Relaxed structures: VRh4Pt4

Films of VRh4Pt4 were cut with (100) or (110) faces. Each has the bulk's composition, and bare surfaces. Indices refer to the conventional cell of the ordered crystal (I4/mmm). The in-plane lattice was held at the bulk's, and all atoms relaxed.

The (100) surface of VRh4Pt4 (I4/mmm), 8.1 Å film, relaxed in r2SCAN:
18
Lattice="3.8211 0 0 0 8.1955 0 0 0 19.9178" pbc="T T F"
Pt 0 0 6.618
Rh 0 2.836 6.657
Rh 0 5.36 6.657
Pt 1.911 1.433 7.895
V 1.911 4.098 7.95
Pt 1.911 6.763 7.895
Rh 0 2.792 9.191
Rh 0 5.403 9.191
Pt 0 0 9.357
Pt 1.911 4.098 10.561
Rh 1.911 1.306 10.727
Rh 1.911 6.89 10.727
V 0 0 11.968
Pt 0 2.665 12.023
Pt 0 5.53 12.023
Rh 1.911 1.262 13.261
Pt 1.911 4.098 13.3
Rh 1.911 6.933 13.261

The (100) surface of VRh4Pt4 (I4/mmm), 8.1 Å film, relaxed in PBEsol:
18
Lattice="3.8058 0 0 0 8.143 0 0 0 19.9178" pbc="T T F"
Pt 0 0 6.633
Rh 0 2.811 6.679
Rh 0 5.332 6.679
Pt 1.903 1.42 7.909
Pt 1.903 6.723 7.909
V 1.903 4.071 7.962
Rh 0 2.771 9.207
Rh 0 5.372 9.207
Pt 0 0 9.355
Pt 1.903 4.071 10.563
Rh 1.903 1.301 10.711
Rh 1.903 6.842 10.711
V 0 0 11.956
Pt 0 2.651 12.009
Pt 0 5.492 12.009
Rh 1.903 1.26 13.239
Rh 1.903 6.883 13.239
Pt 1.903 4.071 13.285
